Relaxed structures from a DFT study of the recoil ejection of O from the surface of initially bare TiN(100), then modified (added O: 1.4 per nm²)

They can include metastable forms, forms that only their symmetry keeps from distorting, and reference structures, such as a clean host or a free molecule. Many lattices were held, and may come from another functional. Learned potentials proposed many of the starting structures, and made any amorphous part.

A slab (32 N, 1 O and 32 Ti atoms), relaxed in r2SCAN with the first 32 atoms held:
65
Lattice="8.4487 0 0 0 8.4487 0 0 0 22.5" pbc="T T F"
N 0 0 2
Ti 2.112 0 2
N 4.224 0 2
Ti 6.337 0 2
Ti 0 2.112 2
N 2.112 2.112 2
Ti 4.224 2.112 2
N 6.337 2.112 2
N 0 4.224 2
Ti 2.112 4.224 2
N 4.224 4.224 2
Ti 6.337 4.224 2
Ti 0 6.337 2
N 2.112 6.337 2
Ti 4.224 6.337 2
N 6.337 6.337 2
Ti 0 0 4.112
N 2.112 0 4.112
Ti 4.224 0 4.112
N 6.337 0 4.112
N 0 2.112 4.112
Ti 2.112 2.112 4.112
N 4.224 2.112 4.112
Ti 6.337 2.112 4.112
Ti 0 4.224 4.112
N 2.112 4.224 4.112
Ti 4.224 4.224 4.112
N 6.337 4.224 4.112
N 0 6.337 4.112
Ti 2.112 6.337 4.112
N 4.224 6.337 4.112
Ti 6.337 6.337 4.112
N 4.224 0 6.24
N 0 0 6.285
Ti 2.174 0 6.274
Ti 6.274 0 6.274
Ti 0 2.112 6.298
N 2.111 2.114 6.264
Ti 4.224 2.05 6.274
N 6.338 2.114 6.264
N 0 4.224 6.266
Ti 2.112 4.224 6.298
N 4.224 4.225 6.285
Ti 6.336 4.224 6.298
Ti 0 6.337 6.298
N 2.111 6.335 6.264
N 6.338 6.335 6.264
Ti 4.224 6.399 6.274
Ti 0 0 8.302
Ti 2.109 2.116 8.302
Ti 6.34 2.116 8.302
Ti 0 4.224 8.312
Ti 4.224 4.224 8.302
Ti 2.109 6.333 8.302
Ti 6.34 6.333 8.302
N 2.098 0 8.395
N 6.35 0 8.396
N 4.224 2.126 8.396
N 4.224 6.323 8.395
N 0 2.102 8.453
N 2.122 4.224 8.453
N 6.326 4.224 8.453
N 0 6.347 8.453
Ti 4.223 8.448 8.914
O 4.222 8.446 10.571
